Relaxed structures: Fm-3m AgBr(110) on I-42d CuGaS2(101)

4 cells of AgBr(110) on 3 of CuGaS2(101), with [1-11] along [1-3-1]; the film is strained by +2.2% and −2.0% in the plane and +0.5% along its normal. The learned potential PET-MAD placed the film on the substrate, for up to three pairs of terminations. DFT then relaxed up to 6 Å on each side of the interface, with the rest of the substrate held and the rest of the film rigid, and the same atoms of each slab alone.

The interface (44 Ag, 44 Br, 30 Cu, 30 Ga and 60 S atoms), relaxed in r2SCAN+rVV10:
208
Lattice="7.9583 5.8653 0 -7.9583 5.8653 0 0 0 60.48" pbc="T T F"
S -1.647 1.563 7.69
S -4.299 7.428 7.69
S 1.006 7.428 7.69
Cu -0.073 0.267 8.244
Cu -2.726 6.132 8.244
Cu 2.58 6.132 8.244
Cu -0.305 2.854 8.896
Cu -2.958 8.719 8.896
Cu 2.348 8.719 8.896
S -6.537 4.95 9.196
S -1.231 4.95 9.196
S 4.074 4.95 9.196
Ga -5.22 6.821 9.647
Ga 0.085 6.821 9.647
Ga 5.391 6.821 9.647
S 1.361 2.685 10.353
S -1.292 8.55 10.353
S 4.013 8.55 10.353
Ga -2.66 4.486 10.942
Ga 2.645 4.486 10.942
Ga -0.008 10.351 10.942
S -3.987 6.245 11.527
S 1.318 6.245 11.527
S 6.624 6.245 11.527
Cu 0.001 2.138 12.104
Cu -2.652 8.004 12.104
Cu 2.654 8.004 12.104
S -1.324 3.899 12.703
S 3.982 3.899 12.703
S 1.329 9.764 12.703
Cu -5.306 5.665 13.295
Cu 0 5.665 13.295
Cu 5.306 5.665 13.295
S 1.326 1.565 13.884
S -1.326 7.43 13.884
S 3.979 7.43 13.884
Ga -2.653 3.332 14.478
Ga 2.653 3.332 14.478
Ga 0 9.197 14.478
S -3.982 5.098 15.069
S 1.324 5.098 15.069
S 6.629 5.098 15.069
Ga 0 0.999 15.661
Ga -2.653 6.865 15.661
Ga 2.653 6.865 15.661
S -1.326 2.767 16.254
S -3.979 8.632 16.254
S 1.326 8.632 16.254
Cu -5.306 4.532 16.844
Cu 0 4.532 16.844
Cu 5.306 4.532 16.844
S -6.629 6.298 17.435
S -1.324 6.298 17.435
S 3.982 6.298 17.435
Cu -2.653 2.199 18.026
Cu 2.653 2.199 18.026
Cu 0 8.065 18.026
S -3.979 3.964 18.616
S 1.326 3.964 18.616
S -1.326 9.83 18.616
Ga -2.653 5.732 19.21
Ga 2.653 5.732 19.21
Ga 0 11.597 19.21
S -1.329 1.633 19.801
S -3.982 7.498 19.801
S 1.324 7.498 19.801
Ga 0 3.399 20.393
Ga -2.653 9.264 20.393
Ga 2.653 9.264 20.393
S -6.632 5.166 20.986
S -1.326 5.166 20.986
S 3.979 5.166 20.986
Cu -5.306 6.931 21.575
Cu 0 6.932 21.575
Cu 5.306 6.931 21.575
S 1.329 2.832 22.167
S -1.324 8.698 22.167
S 3.982 8.698 22.167
Cu -2.653 4.599 22.758
Cu 2.653 4.599 22.758
Cu 0 10.464 22.758
S -3.979 6.364 23.348
S 1.326 6.364 23.348
S 6.632 6.364 23.348
Ga 0 2.266 23.941
Ga -2.653 8.131 23.941
Ga 2.653 8.131 23.941
S -1.329 4.032 24.533
S 3.977 4.032 24.533
S 1.324 9.898 24.533
Ga -5.307 5.802 25.117
Ga -0.007 5.808 25.115
Ga 5.305 5.796 25.118
S 1.326 1.698 25.723
S -1.338 7.567 25.739
S 3.983 7.562 25.722
Cu 2.701 3.43 26.348
Cu -2.656 3.469 26.295
Cu 0.018 9.32 26.308
S 1.355 5.227 26.858
S 6.616 5.2 26.885
S -3.952 5.256 26.867
Cu -0.006 1.093 27.479
Cu -2.651 7.016 27.546
Cu 2.675 6.973 27.505
S -1.295 2.907 28.034
S 1.396 8.778 28.045
S -4.027 8.735 28.207
Ga -0.011 4.75 28.605
Ga 5.335 4.641 28.694
Ga -5.264 4.727 28.655
S -6.735 6.333 29.285
S 3.997 6.411 29.287
S -1.317 6.457 29.329
Ga -2.748 2.415 29.714
Ga -0.016 8.252 29.742
Ga 2.358 2.318 29.818
S 1.186 4.151 30.44
S -3.841 4.269 30.374
S -1.21 10.058 30.408
Ag 3.143 5.474 31.528
Br -1.438 1.805 31.709
Ag -1.107 4.662 31.722
Br 1.469 7.807 31.686
Ag -2.819 9.227 32.027
Ag -5.627 4.675 32.182
Br -5.093 7.539 32.175
Br -1.716 6.936 33.003
Ag 5.012 7.322 33.94
Br 4.05 4.846 34.021
Br 0.246 10.682 34.039
Ag 0.304 1.621 34.205
Br -3.882 3.95 34.309
Br 0.212 4.259 34.39
Ag 0.463 7.685 34.39
Ag -3.595 6.587 34.871
Ag 6.22 4.622 36.199
Ag -5.854 4.373 36.263
Ag 2.288 4.462 36.298
Ag -1.744 4.628 36.284
Br 2.235 7.327 36.319
Br -5.654 7.439 36.307
Br -1.699 1.526 36.425
Br -1.658 7.747 36.484
Ag 0.301 1.625 38.366
Br -3.678 4.558 38.366
Br 0.301 4.558 38.366
Br 4.28 4.558 38.366
Ag -3.678 7.491 38.366
Ag 0.301 7.491 38.366
Ag 4.28 7.491 38.366
Br 0.301 10.423 38.366
Br -1.688 1.625 40.406
Ag -5.668 4.558 40.406
Ag -1.688 4.558 40.406
Ag 2.291 4.558 40.406
Br -5.668 7.491 40.406
Br -1.688 7.491 40.406
Br 2.291 7.491 40.406
Ag -1.688 10.423 40.406
Ag 0.301 1.625 42.445
Br -3.678 4.558 42.445
Br 0.301 4.558 42.445
Br 4.28 4.558 42.445
Ag -3.678 7.491 42.445
Ag 0.301 7.491 42.445
Ag 4.28 7.491 42.445
Br 0.301 10.423 42.445
Br -1.688 1.625 44.485
Ag -5.668 4.558 44.485
Ag -1.688 4.558 44.485
Ag 2.291 4.558 44.485
Br -5.668 7.491 44.485
Br -1.688 7.491 44.485
Br 2.291 7.491 44.485
Ag -1.688 10.423 44.485
Ag 0.301 1.625 46.524
Br -3.678 4.558 46.524
Br 0.301 4.558 46.524
Br 4.28 4.558 46.524
Ag -3.678 7.491 46.524
Ag 0.301 7.491 46.524
Ag 4.28 7.491 46.524
Br 0.301 10.423 46.524
Ag -5.672 4.565 48.508
Ag -1.693 4.565 48.508
Ag 2.286 4.565 48.508
Ag -1.693 10.431 48.508
Br -1.686 1.633 48.602
Br -5.665 7.498 48.602
Br -1.686 7.498 48.602
Br 2.293 7.498 48.602
Br -3.683 4.571 50.542
Br 0.297 4.571 50.542
Br 4.276 4.571 50.542
Br 0.297 10.436 50.542
Ag 0.309 1.638 50.792
Ag -3.67 7.503 50.792
Ag 0.309 7.503 50.792
Ag 4.289 7.503 50.792
Ag -5.673 4.574 52.411
Ag -1.694 4.574 52.411
Ag 2.286 4.574 52.411
Ag -1.694 10.439 52.411
Br -1.682 1.641 52.758
Br -5.661 7.506 52.758
Br -1.682 7.506 52.758
Br 2.297 7.506 52.758

The strained slab of Fm-3m AgBr(110) alone (44 Ag and 44 Br atoms), relaxed in r2SCAN+rVV10:
88
Lattice="7.9583 5.8653 0 -7.9583 5.8653 0 0 0 34.56" pbc="T T F"
Br -1.642 2.222 6.768
Br -5.7 7.324 6.775
Br -1.458 7.288 6.813
Br 2.362 8.122 6.759
Ag -1.681 4.741 7.295
Ag -5.581 4.779 7.29
Ag -3.599 6.718 8.389
Ag 4.325 7.386 8.593
Ag 1.185 7.293 8.934
Ag -0.492 1.491 8.992
Ag 2.233 2.779 9.038
Ag -1.501 8.678 9.044
Br 4.322 4.718 9.219
Br 0.366 10.631 9.334
Br 0.323 4.712 9.361
Br -3.642 4.311 9.553
Br -1.669 1.619 11.433
Ag -5.702 4.567 11.437
Ag -1.621 4.561 11.446
Ag 2.36 4.625 11.412
Ag 6.246 4.609 11.411
Br -5.643 7.472 11.433
Br -1.707 7.467 11.419
Br 2.272 7.503 11.417
Ag 0.305 1.627 13.449
Br -3.674 4.56 13.449
Br 0.305 4.56 13.449
Br 4.284 4.56 13.449
Ag -3.674 7.493 13.449
Ag 0.305 7.493 13.449
Ag 4.284 7.493 13.449
Br 0.305 10.425 13.449
Br -1.684 1.627 15.488
Ag -5.663 4.56 15.488
Ag -1.684 4.56 15.488
Ag 2.295 4.56 15.488
Br -5.663 7.493 15.488
Br -1.684 7.493 15.488
Br 2.295 7.493 15.488
Ag -1.684 10.425 15.488
Ag 0.305 1.627 17.528
Br -3.674 4.56 17.528
Br 0.305 4.56 17.528
Br 4.284 4.56 17.528
Ag -3.674 7.493 17.528
Ag 0.305 7.493 17.528
Ag 4.284 7.493 17.528
Br 0.305 10.425 17.528
Br -1.684 1.627 19.567
Ag -5.663 4.56 19.567
Ag -1.684 4.56 19.567
Ag 2.295 4.56 19.567
Br -5.663 7.493 19.567
Br -1.684 7.493 19.567
Br 2.295 7.493 19.567
Ag -1.684 10.425 19.567
Ag 0.305 1.627 21.607
Br -3.674 4.56 21.607
Br 0.305 4.56 21.607
Br 4.284 4.56 21.607
Ag -3.674 7.493 21.607
Ag 0.305 7.493 21.607
Ag 4.284 7.493 21.607
Br 0.305 10.425 21.607
Ag -5.668 4.567 23.59
Ag -1.689 4.567 23.59
Ag 2.29 4.567 23.59
Ag -1.689 10.433 23.59
Br -1.682 1.635 23.685
Br -5.661 7.501 23.685
Br -1.682 7.501 23.685
Br 2.297 7.501 23.685
Br -3.678 4.573 25.624
Br 0.301 4.573 25.624
Br 4.28 4.573 25.624
Br 0.301 10.438 25.624
Ag 0.314 1.64 25.874
Ag -3.666 7.505 25.874
Ag 0.314 7.505 25.874
Ag 4.293 7.505 25.874
Ag -5.668 4.576 27.494
Ag -1.689 4.576 27.494
Ag 2.29 4.576 27.494
Ag -1.689 10.441 27.494
Br -1.678 1.643 27.84
Br -5.657 7.508 27.84
Br -1.678 7.508 27.84
Br 2.301 7.508 27.84

The interface (44 Ag, 44 Br, 30 Cu, 30 Ga and 60 S atoms), relaxed in r2SCAN+rVV10:
208
Lattice="7.9583 5.8653 0 -7.9583 5.8653 0 0 0 60.48" pbc="T T F"
S -6.631 5.031 7.749
S -1.326 5.031 7.749
S 3.98 5.031 7.749
S 1.266 2.735 8.736
S -1.387 8.601 8.736
S 3.919 8.601 8.736
Ga -5.686 6.636 8.874
Ga -0.381 6.636 8.874
Ga 4.925 6.636 8.874
Ga -2.661 4.394 9.428
Ga 2.645 4.394 9.428
Ga -0.008 10.259 9.428
S -3.904 6.236 10.157
S 1.401 6.236 10.157
S 6.707 6.236 10.157
Cu 0.099 2.175 10.617
Cu -2.554 8.04 10.617
Cu 2.752 8.04 10.617
S -1.339 3.873 11.259
S 3.967 3.873 11.259
S 1.314 9.738 11.259
Cu -5.339 5.646 11.84
Cu -0.033 5.646 11.84
Cu 5.272 5.646 11.84
S 1.327 1.569 12.451
S -1.326 7.435 12.451
S 3.98 7.435 12.451
Ga -2.653 3.332 13.041
Ga 2.653 3.332 13.041
Ga 0 9.197 13.041
S -3.982 5.098 13.632
S 1.324 5.098 13.632
S 6.629 5.098 13.632
Ga 0 0.999 14.224
Ga -2.653 6.865 14.224
Ga 2.653 6.865 14.224
S -1.326 2.767 14.817
S -3.979 8.632 14.817
S 1.326 8.632 14.817
Cu -5.306 4.532 15.407
Cu 0 4.532 15.407
Cu 5.306 4.532 15.407
S -6.629 6.298 15.998
S -1.324 6.298 15.998
S 3.982 6.298 15.998
Cu -2.653 2.199 16.59
Cu 2.653 2.199 16.59
Cu 0 8.065 16.59
S -3.979 3.964 17.179
S 1.326 3.964 17.179
S -1.326 9.83 17.179
Ga -2.653 5.732 17.773
Ga 2.653 5.732 17.773
Ga 0 11.597 17.773
S -1.329 1.633 18.364
S -3.982 7.498 18.364
S 1.324 7.498 18.364
Ga 0 3.399 18.956
Ga -2.653 9.264 18.956
Ga 2.653 9.264 18.956
S -6.632 5.166 19.549
S -1.326 5.166 19.549
S 3.979 5.166 19.549
Cu -5.306 6.931 20.138
Cu 0 6.932 20.138
Cu 5.306 6.931 20.138
S 1.329 2.832 20.73
S -1.324 8.698 20.73
S 3.982 8.698 20.73
Cu -2.653 4.599 21.321
Cu 2.653 4.599 21.321
Cu 0 10.464 21.321
S -3.979 6.364 21.911
S 1.326 6.364 21.911
S 6.632 6.364 21.911
Ga 0 2.266 22.504
Ga -2.653 8.131 22.504
Ga 2.653 8.131 22.504
S -1.329 4.032 23.096
S 3.977 4.032 23.096
S 1.324 9.898 23.096
Ga -5.306 5.798 23.687
Ga 0 5.798 23.687
Ga 5.306 5.799 23.687
S 1.326 1.701 24.281
S -1.326 7.566 24.281
S 3.979 7.566 24.281
Cu -2.653 3.466 24.87
Cu 2.653 3.466 24.87
Cu 0 9.331 24.87
S -3.967 5.245 25.448
S 1.345 5.237 25.447
S 6.623 5.226 25.472
Cu 0.021 1.106 26.059
Cu -2.621 6.992 26.078
Cu 2.667 6.996 26.065
S -1.295 2.896 26.594
S -3.98 8.745 26.629
S 1.321 8.761 26.629
Ga 0.04 4.641 27.224
Ga -5.323 4.661 27.189
Ga 5.279 4.654 27.24
S -6.63 6.424 27.847
S -1.24 6.442 27.816
S 3.952 6.418 27.86
Ga -2.622 2.32 28.354
Ga 2.723 2.306 28.459
Ga 0.081 8.211 28.476
S -3.939 4.114 28.912
S 1.395 4.119 28.994
S -1.363 9.935 29.032
Cu -2.888 6.061 29.195
Cu 7.779 5.97 29.415
Cu 2.566 5.998 29.613
S -1.542 1.704 30.225
S -4.13 7.508 30.304
S 1.218 7.667 30.324
Cu -0.127 3.359 30.377
Cu 2.696 9.236 30.538
Cu -2.885 9.33 30.507
Ag -6.071 6.399 31.383
Br 3.714 5.037 31.81
Ag 4.462 7.647 31.907
Ag -0.515 7.762 32.06
Br -0.345 4.798 32.342
Br -0.148 10.791 32.269
Br -4.221 4.36 32.5
Ag -0.327 1.964 32.654
Br -2.347 7.867 33.906
Ag 1.896 4.637 34.096
Br 1.88 1.809 34.207
Ag 5.59 4.761 34.191
Br 1.64 7.436 34.29
Ag -2.201 5.045 34.414
Ag 1.666 10.265 34.37
Br 5.626 7.536 34.489
Ag -0.437 7.481 36.149
Ag -0.165 1.648 36.282
Br -0.251 4.585 36.306
Br 3.7 4.609 36.288
Br -4.234 4.779 36.298
Ag -4.194 7.638 36.297
Ag 3.569 7.666 36.332
Br -0.291 10.46 36.299
Br -2.268 1.707 38.325
Br 1.711 1.707 38.325
Ag -6.247 4.64 38.325
Ag -2.268 4.64 38.325
Ag 1.711 4.64 38.325
Ag 5.691 4.64 38.325
Br -2.268 7.572 38.325
Br 1.711 7.572 38.325
Ag -0.278 1.707 40.364
Br -4.257 4.64 40.364
Br -0.278 4.64 40.364
Br 3.701 4.64 40.364
Ag -4.257 7.572 40.364
Ag -0.278 7.572 40.364
Ag 3.701 7.572 40.364
Br -0.278 10.505 40.364
Br -2.268 1.707 42.404
Br 1.711 1.707 42.404
Ag -6.247 4.64 42.404
Ag -2.268 4.64 42.404
Ag 1.711 4.64 42.404
Ag 5.691 4.64 42.404
Br -2.268 7.572 42.404
Br 1.711 7.572 42.404
Ag -0.278 1.707 44.443
Br -4.257 4.64 44.443
Br -0.278 4.64 44.443
Br 3.701 4.64 44.443
Ag -4.257 7.572 44.443
Ag -0.278 7.572 44.443
Ag 3.701 7.572 44.443
Br -0.278 10.505 44.443
Br -2.268 1.707 46.483
Br 1.711 1.707 46.483
Ag -6.247 4.64 46.483
Ag -2.268 4.64 46.483
Ag 1.711 4.64 46.483
Ag 5.691 4.64 46.483
Br -2.268 7.572 46.483
Br 1.711 7.572 46.483
Ag -0.283 1.714 48.467
Ag -4.262 7.58 48.467
Ag -0.283 7.58 48.467
Ag 3.696 7.58 48.467
Br -4.255 4.648 48.561
Br -0.276 4.648 48.561
Br 3.703 4.648 48.561
Br -0.276 10.513 48.561
Br -2.272 1.72 50.5
Br 1.707 1.72 50.5
Br -2.272 7.585 50.5
Br 1.707 7.585 50.5
Ag -6.239 4.652 50.75
Ag -2.26 4.652 50.75
Ag 1.72 4.652 50.75
Ag 5.699 4.652 50.75
Ag -0.283 1.723 52.37
Ag -4.263 7.588 52.37
Ag -0.283 7.588 52.37
Ag 3.696 7.588 52.37
Br -4.251 4.655 52.716
Br -0.272 4.655 52.716
Br 3.707 4.655 52.716
Br -0.272 10.521 52.716
